Relaxed structures from a DFT study of gaseous SiO2; name: silicon dioxide

They can include metastable forms and fragments. An ion may have rearranged or come apart. Learned potentials proposed many of the starting structures.

The neutral form of SiO2 (2 O and 1 Si atoms, singlet), relaxed in ωB97X-D3(BJ):
3
pbc="F F F"
Si 0 0 0
O 1.407 -0.13 0.517
O -1.407 0.13 -0.517

The cation of SiO2 (2 O and 1 Si atoms, charge +1, doublet), relaxed in ωB97X-D3(BJ):
3
pbc="F F F"
Si 0.038 -0.003 0.014
O 1.43 -0.117 0.538
O -1.469 0.12 -0.552

The anion of SiO2 (2 O and 1 Si atoms, charge -1, doublet), relaxed in ωB97X-D3(BJ):
3
pbc="F F F"
Si -0.042 -0.365 0.022
O 1.377 0.056 0.49
O -1.335 0.309 -0.511
